Relaxed structures from a DFT study of an O vacancy in amorphous In-Ga oxide (In:Ga = 3:1)

They can include metastable forms and reference structures, such as a clean host or a free molecule. Learned potentials proposed many of the starting structures, and made any amorphous part.

A periodic cell (Ga18In54O107, charge +2), relaxed in r2SCAN:
179
Lattice="13.2593 0 0 0 13.2593 0 0 0 13.2593" pbc="T T T"
In 4.693 1.174 0.275
In 4.449 10.771 0.257
Ga 5.374 4.388 0.41
In 3.476 7.018 0.541
O 0.1 13.154 0.52
O 1.481 2.233 0.604
O 0.169 4.806 0.738
In 6.565 7.699 0.715
In 8.448 10.685 0.677
O 11.435 6.906 0.778
O 10.403 9.703 0.79
Ga 1.85 4.021 0.933
O 7.222 3.991 0.931
O 5.303 6.117 0.898
In 11.601 11.779 0.908
Ga 1.34 11.787 1.038
O 3.411 12.939 0.989
O 10.159 4.537 1.083
O 8.63 6.723 1.177
O 11.83 2.044 1.445
O 4.697 2.979 1.399
O 13.239 10.552 1.503
O 6.169 0.515 1.626
O 8.808 0.975 1.941
Ga 8.422 5.018 2.072
In 0.425 1.286 2.3
In 7.121 2.27 2.264
In 11.974 5.246 2.252
In 10.252 8.07 2.25
O 4.542 10.727 2.263
O 2.448 4.581 2.594
O 3.128 7.441 2.563
O 6.064 8.388 2.619
O 7.885 11.151 2.568
Ga 3.07 0.097 2.788
In 10.326 2.342 2.813
O 1.435 12.478 2.778
In 5.981 12.075 2.922
O 11.117 12.366 2.898
O 2.451 1.779 3.224
O 8.633 3.515 3.188
O 0.171 6.525 3.183
Ga 1.962 6.228 3.321
In 9.054 12.625 3.448
In 3.96 3.265 3.485
O 10.607 6.357 3.529
In 4.117 9.058 3.487
In 0.013 10.326 3.587
O 11.681 3.769 3.669
O 7.592 5.84 3.691
O 11.462 9.084 3.76
O 6.092 2.558 4.011
Ga 6.865 7.577 4.031
O 4.374 13.047 4.012
O 12.847 1.281 4.223
O 8.62 8.263 4.172
O 1.964 9.581 4.15
O 4.946 4.931 4.33
O 10.067 1.01 4.465
O 7.105 12.933 4.487
Ga 11.696 13.117 4.616
In 12.303 7.132 4.823
Ga 12.635 3.004 4.999
In 6.854 4.301 5.046
O 2.377 6.294 5.129
O 5.255 7.72 5.111
O 4.643 10.338 5.116
O 12.723 11.632 5.096
In 9.225 6.219 5.207
O 1.159 3.36 5.284
In 9.93 9.453 5.283
Ga 4.222 6.2 5.389
O 9.511 11.511 5.36
In 5.887 1.204 5.592
O 4.021 2.394 5.624
In 3.489 11.972 5.611
Ga 2.242 1.971 5.853
Ga 1.767 9.116 5.916
O 2.014 0.187 5.957
O 8.775 4.036 6.003
O 0 8.638 5.957
O 10.655 7.48 6.147
In 9.512 2.04 6.16
O 12.818 5.507 6.157
In 7.604 11.962 6.301
O 7.43 6.405 6.353
O 11.502 2.931 6.465
O 11.55 0.184 6.617
In 1.54 4.957 6.657
O 5.16 12.806 6.738
O 7.734 0.832 6.783
In 5.209 9.28 6.84
O 1.964 10.859 6.754
In 0.424 12.398 6.837
O 6.328 3.212 6.888
O 7.216 9.981 6.866
O 4.01 5.414 7.065
O 3.095 8.45 7.062
O 10.284 9.78 7.442
O 2.294 2.88 7.591
In 4.399 3.432 7.609
In 11.467 4.878 7.559
In 10.701 11.861 7.639
In 12.077 8.725 7.725
Ga 7.121 6.862 8.097
In 7.957 3.762 8.197
O 12.621 11.104 8.205
In 11.762 1.627 8.336
O 9.607 2.023 8.299
O 8.669 11.959 8.278
O 5.526 7.831 8.4
O 4.446 10.607 8.44
O 0.367 0.582 8.519
O 9.637 4.953 8.507
O 1.727 5.823 8.528
In 3.54 6.916 8.527
Ga 4.681 12.439 8.472
In 8.436 9.824 8.602
O 0.639 8.706 8.722
In 2.385 9.966 8.664
O 12.401 3.55 8.912
O 11.733 6.752 8.9
In 8.102 0.691 8.998
O 6.799 5.318 9.089
O 8.47 7.733 9.093
O 3.079 13.003 9.12
In 2.114 1.601 9.307
O 5.975 0 9.562
O 4.224 2.71 9.582
O 11.141 13.045 9.562
In 0.404 6.947 9.695
O 7.211 2.503 9.836
In 13.089 12.182 10.048
O 4.139 5.857 10.227
In 10.095 6.014 10.179
O 3.056 8.521 10.191
O 6.879 9.911 10.183
O 1.534 10.891 10.363
Ga 5.481 1.681 10.547
O 9.653 10.035 10.636
Ga 5.921 5.667 10.666
O 1.616 2.921 10.847
In 12.982 3.898 10.817
In 5.034 8.913 10.766
O 8.298 13.038 10.94
In 2.901 4.48 11.01
In 6.584 11.789 11.042
In 8.166 8.387 11.145
In 10.114 12.072 11.109
O 1.145 0.235 11.163
O 0.926 5.609 11.197
In 2.917 12.367 11.207
O 6.35 7.302 11.37
O 4.605 11.053 11.419
O 12.938 8.252 11.493
O 4.063 0.842 11.591
O 8.709 5.255 11.702
O 10.008 7.489 11.735
O 12.363 2.151 11.792
O 5.749 4.249 11.83
O 11.401 5.01 11.778
In 1.583 9.275 11.767
O 11.983 11.257 11.844
In 7.742 3.396 11.88
In 11.175 9.25 12.034
O 6.442 1.643 12.278
Ga 0.564 1.307 12.526
O 9.235 2.122 12.487
In 13.213 6.573 12.882
In 10.981 3.027 13.048
O 4.639 8.698 13.017
O 7.656 9.088 13.008
O 2.308 10.91 12.976
O 3.132 4.839 13.083
Ga 9.919 6.024 13.06
O 1.695 7.728 13.143
O 6.807 11.854 13.107
In 8.079 0.463 13.185
O 9.734 12.275 13.231

A periodic cell (Ga18In54O107, charge +2), relaxed in HSE06:
179
Lattice="13.2593 0 0 0 13.2593 0 0 0 13.2593" pbc="T T T"
In 4.767 1.219 0.243
In 4.348 10.799 0.301
Ga 5.487 4.402 0.432
O 0.034 13.129 0.53
O 1.447 2.236 0.597
In 3.471 7.032 0.558
In 8.447 10.68 0.644
O 0.162 4.838 0.753
O 5.312 6.141 0.835
O 11.442 6.908 0.761
In 6.566 7.728 0.772
O 10.389 9.688 0.773
Ga 1.831 4.025 0.943
In 11.553 11.755 0.932
O 7.257 3.99 1.005
Ga 1.232 11.739 1.046
O 3.597 12.921 0.966
O 10.175 4.558 1.084
O 8.652 6.731 1.205
O 4.664 3.026 1.339
O 11.858 2.08 1.449
O 6.244 0.574 1.604
O 13.17 10.535 1.566
O 8.869 0.969 1.95
Ga 8.471 5.021 2.108
In 10.29 8.053 2.221
In 0.452 1.283 2.301
In 7.218 2.271 2.307
In 11.973 5.239 2.255
O 4.612 10.688 2.282
O 7.891 11.176 2.522
O 2.438 4.574 2.603
O 3.125 7.435 2.575
Ga 3.125 0.105 2.718
O 6.063 8.34 2.672
O 1.483 12.527 2.697
In 10.385 2.312 2.843
In 6.005 12.113 2.862
O 11.103 12.364 2.907
O 2.504 1.779 3.159
O 8.714 3.508 3.206
O 0.165 6.519 3.198
Ga 1.957 6.218 3.332
In 9.059 12.615 3.442
In 3.98 3.271 3.45
O 10.606 6.361 3.53
In 4.124 9.044 3.503
In 13.232 10.252 3.633
O 11.706 3.777 3.678
O 7.603 5.815 3.712
O 11.425 9.064 3.761
O 6.12 2.557 4.005
O 4.386 13.021 3.979
Ga 6.852 7.541 4.097
O 1.921 9.549 4.146
O 12.828 1.279 4.19
O 4.95 4.913 4.341
O 8.586 8.235 4.268
O 10.071 0.993 4.489
O 7.105 12.918 4.473
Ga 11.704 13.1 4.618
In 12.304 7.089 4.84
Ga 12.645 2.989 4.999
In 6.858 4.294 5.058
O 2.373 6.259 5.135
O 5.232 7.702 5.135
O 12.759 11.636 5.076
In 9.219 6.232 5.213
O 4.549 10.3 5.152
O 1.158 3.349 5.291
In 9.923 9.439 5.287
O 9.5 11.479 5.32
Ga 4.212 6.178 5.397
In 5.887 1.185 5.57
O 4.035 2.384 5.604
In 3.479 11.992 5.591
O 2.005 0.2 5.936
Ga 2.259 1.98 5.861
O 13.243 8.625 5.947
Ga 1.75 9.137 5.924
O 8.781 4.031 6.016
In 9.506 2.045 6.157
O 12.819 5.504 6.207
O 10.667 7.465 6.151
In 7.646 11.968 6.281
O 7.43 6.384 6.354
O 11.51 2.912 6.459
O 11.582 0.146 6.618
In 1.542 4.948 6.679
O 5.104 12.836 6.729
O 7.719 0.82 6.771
O 1.959 10.871 6.754
In 0.436 12.411 6.839
O 6.34 3.227 6.874
In 5.173 9.306 6.866
O 7.168 10.04 6.899
O 3.988 5.4 7.071
O 3.045 8.456 7.093
O 10.299 9.781 7.438
O 2.303 2.907 7.571
In 4.414 3.424 7.578
In 11.458 4.836 7.57
In 12.036 8.645 7.697
In 10.749 11.845 7.681
Ga 7.099 6.872 8.088
In 7.947 3.78 8.182
O 12.664 11.15 8.223
In 11.774 1.606 8.32
O 9.629 1.982 8.269
O 5.5 7.817 8.343
O 8.715 11.958 8.251
O 4.405 10.621 8.447
O 0.392 0.614 8.525
O 9.641 4.93 8.528
O 1.715 5.857 8.538
In 3.542 6.918 8.523
Ga 4.664 12.447 8.463
In 8.414 9.85 8.601
O 0.575 8.727 8.732
In 2.355 9.961 8.665
O 12.372 3.526 8.922
O 11.713 6.728 8.91
In 8.122 0.678 8.976
O 6.81 5.333 9.097
O 8.427 7.78 9.066
O 3.078 13.024 9.136
In 2.153 1.638 9.292
O 4.27 2.596 9.471
O 5.989 13.225 9.55
O 11.167 13.042 9.579
In 0.373 6.966 9.686
O 7.246 2.498 9.797
In 13.113 12.202 10.054
O 4.131 5.81 10.194
In 10.106 5.961 10.208
O 3.054 8.534 10.208
O 6.849 9.928 10.203
O 1.555 10.905 10.373
Ga 5.491 1.644 10.505
O 9.627 10.035 10.644
Ga 5.907 5.671 10.665
O 1.628 2.991 10.777
In 12.956 3.876 10.813
In 5.006 8.954 10.84
O 8.324 13.03 10.901
In 2.779 4.619 11.047
In 8.137 8.379 11.127
In 6.59 11.803 11.055
In 10.125 12.064 11.103
O 1.145 0.241 11.196
O 0.836 5.635 11.194
In 2.928 12.403 11.202
O 6.311 7.327 11.323
O 12.929 8.261 11.512
O 4.598 11.087 11.481
O 4.085 0.856 11.588
O 8.702 5.242 11.711
O 9.985 7.476 11.716
O 12.356 2.155 11.813
In 7.762 3.372 11.8
O 5.808 4.27 11.849
O 11.361 4.949 11.764
In 1.562 9.294 11.756
O 11.975 11.232 11.826
In 11.152 9.243 12.007
O 6.476 1.639 12.221
O 9.229 2.135 12.507
Ga 0.512 1.274 12.559
In 13.239 6.61 12.916
O 7.653 9.065 13.008
O 2.246 10.924 13.008
In 10.972 3.033 13.061
O 3.025 4.933 13.087
Ga 9.905 6.025 13.064
O 1.707 7.764 13.133
O 4.62 8.73 13.054
O 6.885 11.901 13.088
In 8.108 0.47 13.188
O 9.747 12.268 13.217

A periodic cell (Ga18In54O107, charge +2), relaxed in r2SCAN:
179
Lattice="13.2593 0 0 0 13.2593 0 0 0 13.2593" pbc="T T T"
In 4.653 10.572 0.197
In 4.673 1.106 0.34
Ga 5.364 4.402 0.496
O 0.144 13.235 0.51
In 6.566 7.709 0.645
O 1.455 2.285 0.675
In 3.477 6.971 0.73
O 10.451 9.76 0.749
In 8.453 10.695 0.71
O 0.2 4.835 0.794
O 11.428 6.938 0.759
In 11.66 11.792 0.86
Ga 1.864 4.047 0.991
O 7.213 3.96 0.958
Ga 1.466 11.906 0.953
O 3.139 13.112 1.049
O 10.135 4.564 1.105
O 8.507 6.704 1.111
O 5.365 6.046 1.321
O 0.106 10.609 1.334
O 11.701 2.03 1.384
O 4.709 2.951 1.467
O 6.059 0.504 1.746
O 8.731 1.067 1.897
Ga 8.397 5.044 2.069
In 0.264 1.325 2.241
In 11.928 5.297 2.241
O 4.477 10.778 2.208
In 7.03 2.281 2.312
In 10.485 8.261 2.287
O 7.815 11.239 2.549
O 5.946 8.31 2.592
O 2.497 4.524 2.664
In 10.247 2.448 2.781
O 3.154 7.317 2.768
O 1.378 12.364 2.848
Ga 2.96 0.075 2.865
O 11.061 12.301 2.867
In 5.903 12.061 3.022
O 0.182 6.445 3.217
O 8.555 3.581 3.259
O 2.343 1.768 3.354
Ga 5.841 6.714 3.445
In 0.283 10.49 3.437
In 8.982 12.736 3.365
In 4.04 3.314 3.525
Ga 1.932 6.108 3.479
O 10.584 6.475 3.497
In 4.09 9.124 3.5
O 11.697 3.758 3.599
O 7.56 5.95 3.642
O 11.946 9.083 3.647
O 9.229 8.839 3.987
O 6.085 2.665 4.104
O 4.283 13.066 4.058
O 12.794 1.234 4.197
O 2.047 9.607 4.224
O 5.048 5.151 4.267
O 10.043 1.075 4.401
O 7.054 13.014 4.514
Ga 11.594 13.104 4.614
In 12.281 6.996 4.851
Ga 12.517 2.999 5.016
In 8.991 7.029 4.994
O 4.995 7.669 5.039
In 10.624 10.058 4.99
In 7.063 4.354 5.127
O 4.749 10.422 5.066
O 12.551 11.499 5.083
Ga 2.175 1.811 5.292
O 2.295 5.955 5.285
O 9.582 11.812 5.291
O 1.021 3.193 5.41
O 3.884 2.486 5.565
Ga 4.09 6.157 5.563
In 5.847 1.274 5.691
In 3.47 11.93 5.661
O 1.967 0.128 5.9
O 13.238 8.463 6.018
Ga 1.685 9.083 5.957
O 12.736 5.287 6.07
In 9.484 1.868 6.228
O 8.705 3.789 6.243
In 7.662 11.958 6.249
O 7.479 6.37 6.336
O 10.679 7.069 6.319
O 11.382 2.894 6.456
O 11.585 0.176 6.622
In 5.215 9.221 6.713
O 7.18 10.024 6.824
O 1.913 10.841 6.761
In 0.385 12.443 6.837
O 5.051 12.864 6.773
O 7.682 0.767 6.868
O 6.205 3.144 6.93
In 1.303 4.688 6.869
O 3.07 8.441 7.048
O 4.296 5.462 7.213
O 10.42 9.827 7.208
In 11.163 4.972 7.359
In 4.32 3.433 7.696
In 11.935 8.453 7.694
O 2.296 3.046 7.841
In 10.802 11.89 7.801
Ga 7.154 6.819 8.083
In 11.8 1.722 8.332
In 7.897 3.682 8.256
O 5.552 7.855 8.35
O 12.732 11.21 8.282
O 8.754 11.917 8.257
O 9.651 1.89 8.365
In 8.526 9.792 8.428
O 1.673 5.901 8.484
In 3.49 6.899 8.532
O 4.442 10.528 8.461
Ga 4.687 12.386 8.497
O 0.374 0.658 8.559
O 9.586 4.841 8.657
O 0.496 8.724 8.721
In 2.256 9.939 8.668
O 12.448 3.691 8.767
In 8.119 0.63 9.038
O 11.716 6.7 8.975
O 8.499 7.761 9.005
O 6.808 5.322 9.121
O 3.086 12.952 9.153
In 2.142 1.582 9.352
O 11.179 13.062 9.649
O 5.994 13.205 9.579
O 4.232 2.674 9.73
In 0.407 6.97 9.731
O 7.204 2.454 9.896
O 7.025 9.986 10.043
O 3.055 8.495 10.131
In 13.136 12.231 10.118
O 4.114 5.81 10.208
In 5.117 9.027 10.234
In 10.161 5.919 10.262
O 1.538 10.837 10.434
Ga 5.509 1.611 10.598
O 9.769 10.017 10.572
In 13.024 3.9 10.701
Ga 5.894 5.751 10.661
O 1.641 2.857 11.003
O 8.308 13.013 10.979
In 2.958 4.422 11.082
In 8.206 8.445 11.073
In 6.616 11.753 11.061
In 10.135 12.048 11.136
O 1.235 0.214 11.207
O 0.988 5.58 11.193
O 6.32 7.437 11.242
In 2.974 12.26 11.219
O 4.681 10.886 11.351
O 13.009 8.236 11.533
O 4.176 0.656 11.657
O 12.398 2.178 11.747
O 10.009 7.502 11.73
O 11.49 4.982 11.782
O 8.745 5.255 11.756
In 1.693 9.229 11.848
In 7.714 3.441 11.923
O 5.769 4.408 11.926
O 12.006 11.278 11.888
In 11.236 9.243 12.005
O 6.431 1.693 12.355
O 9.246 2.165 12.43
Ga 0.66 1.418 12.47
In 13.231 6.537 12.873
O 7.644 9.156 12.946
In 10.991 3.088 12.973
O 2.491 10.903 12.98
In 8.114 0.508 13.143
Ga 9.843 6.116 13.122
O 6.736 11.851 13.13
O 3.217 4.846 13.176
O 1.728 7.678 13.219
O 4.661 8.512 13.192
O 9.714 12.292 13.25

A periodic cell (Ga18In54O107, charge +2), relaxed in HSE06:
179
Lattice="13.2593 0 0 0 13.2593 0 0 0 13.2593" pbc="T T T"
In 4.526 10.496 0.208
In 4.682 1.119 0.319
Ga 5.415 4.406 0.499
O 0.132 13.235 0.535
O 1.422 2.301 0.681
In 6.569 7.726 0.719
In 8.471 10.709 0.679
O 0.192 4.874 0.821
O 11.416 6.945 0.765
In 3.468 6.955 0.753
O 10.444 9.745 0.755
In 11.663 11.77 0.859
O 7.219 3.93 0.979
Ga 1.843 4.056 1.013
Ga 1.456 11.911 0.962
O 3.143 13.109 1.033
O 10.131 4.583 1.112
O 8.476 6.683 1.119
O 5.367 6.042 1.315
O 11.702 2.072 1.402
O 4.669 2.974 1.42
O 0.1 10.617 1.352
O 6.011 0.537 1.766
O 8.736 1.051 1.886
Ga 8.399 5.025 2.071
In 0.253 1.329 2.244
O 4.518 10.742 2.201
In 7.057 2.257 2.31
In 11.912 5.294 2.257
In 10.519 8.275 2.311
O 7.82 11.248 2.515
O 5.943 8.288 2.647
O 2.5 4.519 2.677
Ga 2.965 0.079 2.849
In 10.254 2.43 2.803
O 3.128 7.322 2.771
O 11.065 12.325 2.848
O 1.397 12.352 2.844
In 5.916 12.075 2.98
O 2.343 1.762 3.341
O 8.567 3.562 3.256
O 0.175 6.415 3.252
In 8.995 12.721 3.34
In 0.291 10.494 3.441
In 4.057 3.307 3.498
Ga 1.931 6.097 3.493
O 10.603 6.491 3.508
Ga 5.866 6.708 3.51
In 4.082 9.11 3.52
O 11.679 3.764 3.621
O 7.576 5.928 3.663
O 11.958 9.098 3.653
O 9.258 8.829 4.008
O 4.281 13.024 4.031
O 6.097 2.652 4.084
O 12.773 1.226 4.178
O 2.028 9.58 4.216
O 5.059 5.14 4.28
O 10.032 1.064 4.413
O 7.054 12.99 4.504
Ga 11.585 13.082 4.611
In 12.29 6.975 4.875
Ga 12.515 2.971 5.008
In 9.007 7.026 5.003
In 10.649 10.042 5.01
In 7.079 4.327 5.116
O 4.985 7.654 5.064
O 4.686 10.396 5.093
O 12.562 11.496 5.073
O 9.605 11.796 5.244
Ga 2.178 1.831 5.281
O 2.303 5.944 5.293
O 1.009 3.201 5.396
O 3.896 2.481 5.521
Ga 4.094 6.134 5.575
In 5.862 1.262 5.677
In 3.467 11.953 5.657
O 1.961 0.142 5.875
O 13.233 8.454 6.028
Ga 1.673 9.096 5.954
O 12.746 5.319 6.149
In 9.492 1.869 6.234
In 7.72 11.962 6.223
O 8.701 3.772 6.253
O 7.499 6.377 6.337
O 10.685 7.072 6.317
O 11.395 2.884 6.456
O 11.615 0.149 6.622
In 5.2 9.241 6.723
O 7.159 10.072 6.833
O 1.919 10.85 6.754
In 0.404 12.462 6.832
O 5 12.91 6.778
O 7.685 0.755 6.856
O 6.207 3.153 6.89
In 1.321 4.695 6.869
O 3.036 8.448 7.07
O 4.263 5.45 7.227
O 10.448 9.835 7.219
In 11.176 4.936 7.4
In 4.325 3.414 7.655
In 11.912 8.408 7.681
O 2.303 3.044 7.782
In 10.855 11.879 7.829
Ga 7.148 6.843 8.075
In 7.869 3.709 8.241
O 8.806 11.916 8.224
In 11.823 1.704 8.317
O 9.694 1.835 8.341
O 5.533 7.866 8.317
O 12.79 11.247 8.289
In 8.508 9.822 8.425
O 1.663 5.893 8.522
In 3.473 6.902 8.531
O 4.432 10.539 8.475
Ga 4.683 12.4 8.498
O 0.403 0.685 8.568
O 9.576 4.832 8.664
O 0.451 8.724 8.739
In 2.224 9.931 8.657
O 12.407 3.668 8.799
In 8.145 0.623 9.018
O 11.683 6.686 8.992
O 8.468 7.812 8.992
O 6.802 5.348 9.114
O 3.087 12.952 9.172
In 2.19 1.614 9.33
O 4.276 2.529 9.587
O 6.02 13.171 9.576
In 0.361 6.968 9.724
O 11.221 13.04 9.664
O 7.235 2.454 9.859
O 7.022 10.02 10.046
O 3.057 8.51 10.12
In 13.172 12.253 10.121
O 4.099 5.782 10.187
In 5.114 9.073 10.182
In 10.15 5.879 10.288
O 1.557 10.843 10.427
Ga 5.526 1.577 10.563
O 9.75 10.018 10.612
In 12.997 3.874 10.714
Ga 5.876 5.77 10.653
O 1.661 2.923 10.933
O 8.358 13.014 10.933
In 2.818 4.581 11.122
In 8.177 8.456 11.075
In 6.641 11.769 11.083
In 10.167 12.038 11.137
O 1.25 0.22 11.238
O 0.895 5.609 11.211
O 6.284 7.478 11.164
In 2.987 12.269 11.216
O 4.706 10.891 11.415
O 12.985 8.238 11.551
O 4.205 0.637 11.656
O 9.978 7.491 11.726
O 12.409 2.181 11.787
O 11.455 4.93 11.776
O 8.732 5.245 11.766
In 1.654 9.232 11.816
In 7.709 3.432 11.885
O 5.797 4.442 11.932
O 12.023 11.25 11.885
In 11.209 9.234 12.007
O 6.444 1.699 12.316
O 9.246 2.189 12.432
Ga 0.638 1.388 12.505
In 13.235 6.581 12.92
In 10.981 3.098 12.986
O 7.627 9.148 12.966
O 2.446 10.893 12.972
In 8.166 0.513 13.101
Ga 9.815 6.125 13.134
O 6.887 11.956 13.107
O 3.14 4.902 13.184
O 1.745 7.697 13.191
O 4.669 8.469 13.245
O 9.769 12.293 13.237

A periodic cell (Ga18In54O107, charge +2), relaxed in r2SCAN:
179
Lattice="13.2593 0 0 0 13.2593 0 0 0 13.2593" pbc="T T T"
O 2.356 2.545 0.011
In 4.391 1.643 0.122
O 1.791 7.93 0.172
In 4.648 10.987 0.207
In 8.29 10.535 0.42
Ga 5.448 4.771 0.463
In 3.754 7.38 0.525
O 7.165 8.79 0.486
O 0.59 0.348 0.612
O 10.403 9.643 0.595
O 0.382 4.754 0.678
O 11.659 6.79 0.715
Ga 2.122 4.161 0.889
O 7.329 4.324 0.87
In 11.389 11.566 0.934
Ga 1.308 11.925 0.915
O 5.557 6.486 1.045
O 4.063 13.076 1.027
O 10.271 4.494 1.055
O 8.972 6.8 1.195
O 13.242 10.716 1.344
O 11.871 2.087 1.503
O 4.865 3.25 1.456
O 8.568 0.986 1.848
In 7.046 2.456 1.938
Ga 8.675 5.043 2.036
In 7.03 7.525 2.119
In 10.586 8.059 2.082
In 12.107 5.073 2.172
O 4.517 10.303 2.153
O 7.88 11.059 2.369
In 0.359 1.174 2.549
O 2.533 4.484 2.625
O 3.287 7.281 2.587
Ga 3.25 0.001 2.666
O 1.647 12.269 2.746
In 10.316 2.261 2.843
O 10.997 12.508 2.762
O 2.481 1.669 2.915
O 8.598 3.474 3.097
O 0.249 6.381 3.107
In 8.871 12.635 3.222
Ga 2.035 6.135 3.292
O 11.742 9.202 3.39
In 0.241 10.463 3.417
In 5.993 11.076 3.406
In 3.985 3.195 3.476
O 7.731 5.93 3.49
O 10.755 6.382 3.464
O 6.412 8.855 3.591
O 11.621 3.749 3.692
In 3.937 8.882 3.694
O 6.128 2.342 3.818
O 4.451 12.886 3.959
O 1.858 9.365 4.159
O 12.599 1.17 4.342
O 9.829 1.002 4.445
O 5.033 4.83 4.383
O 9.077 8.437 4.492
O 7.06 12.525 4.476
Ga 11.348 12.973 4.726
In 6.975 4.146 4.765
In 12.396 6.694 4.835
O 1.157 3.209 5.035
In 10.635 9.824 5.01
O 4.542 10.399 5.045
O 12.54 11.477 5.001
Ga 12.572 3.051 5.086
O 2.35 6.114 5.101
In 9.231 6.296 5.073
O 9.681 11.663 5.052
Ga 7.325 8.516 5.186
In 5.834 0.854 5.315
O 4.842 7.77 5.344
Ga 4.209 6.1 5.405
O 4.016 2.249 5.453
In 3.309 11.97 5.549
O 1.838 0.166 5.739
Ga 2.203 1.915 5.749
O 8.766 4.191 5.862
O 13.015 8.388 5.867
Ga 1.479 9.035 5.935
In 9.311 2.095 6.117
O 12.848 5.002 6.056
O 7.477 6.959 6.284
In 7.943 11.786 6.275
O 10.817 6.674 6.382
O 7.018 9.877 6.415
O 11.327 2.801 6.462
O 1.748 10.844 6.577
O 7.659 0.658 6.666
In 1.57 4.812 6.663
O 4.878 12.833 6.685
O 11.42 13.194 6.736
O 6.44 3.211 6.772
In 0.288 12.491 6.764
In 4.91 9.332 6.872
O 3.907 5.325 7.067
O 2.794 8.479 7.109
O 10.481 9.717 7.1
In 4.462 3.347 7.339
O 2.282 2.884 7.393
In 11.305 4.824 7.521
In 11.77 8.208 7.638
Ga 7.066 7.031 8.105
In 10.918 11.551 8.076
In 11.642 1.579 8.297
O 9.401 2.01 8.253
In 7.829 3.73 8.29
O 8.757 11.772 8.259
O 0.348 0.747 8.436
O 5.375 7.858 8.356
O 4.1 10.597 8.384
O 12.982 11.301 8.396
Ga 4.62 12.372 8.415
O 1.532 5.864 8.476
In 3.369 6.905 8.454
O 9.516 4.836 8.597
O 0.287 8.714 8.573
In 1.944 10.035 8.617
In 8.056 0.545 8.872
O 12.252 3.506 8.881
O 6.726 5.406 8.986
O 11.701 6.584 9.064
O 8.505 7.69 9.111
O 3.079 13.092 9.079
In 2.099 1.698 9.169
O 4.198 2.617 9.244
In 8.552 9.755 9.273
O 6.007 13.215 9.382
O 6.544 10.19 9.508
O 11.194 13.147 9.686
In 0.418 7.105 9.778
O 10.521 10.257 9.926
O 7.105 2.472 10.007
O 2.844 8.481 10.012
O 4.045 5.788 10.094
In 9.843 6.178 10.085
Ga 5.418 1.633 10.15
In 13.186 12.37 10.196
In 4.913 9.083 10.372
O 1.569 10.937 10.486
O 1.608 3.098 10.629
Ga 5.806 5.749 10.559
In 12.905 4.018 10.714
O 8.3 13.052 10.875
In 6.695 11.654 10.976
O 1.319 0.403 11.138
In 2.803 4.636 11.14
O 6.165 7.46 11.092
In 10.125 12.048 11.138
In 3.029 12.453 11.117
O 0.886 5.685 11.259
O 4.667 11.185 11.27
O 4.34 0.937 11.47
O 8.366 10.041 11.539
O 13.146 8.334 11.555
O 11.204 4.858 11.735
O 10.062 7.588 11.735
O 8.557 5.556 11.778
In 11.312 9.311 11.776
O 12.613 2.302 11.895
O 5.753 4.421 11.872
In 1.967 9.357 11.906
In 7.696 3.542 12.008
O 12.001 11.398 11.99
In 7.927 7.879 12.052
O 9.229 2.211 12.382
Ga 0.941 1.602 12.473
O 4.131 9.012 12.53
In 8.131 0.465 13.04
In 11.033 2.939 13.008
Ga 10.186 5.978 12.959
In 0.231 6.707 13.014
O 2.472 11.242 12.979
O 3.365 5.205 13.133
O 6.686 11.924 13.085
O 6.554 1.832 13.158
O 9.634 12.256 13.209
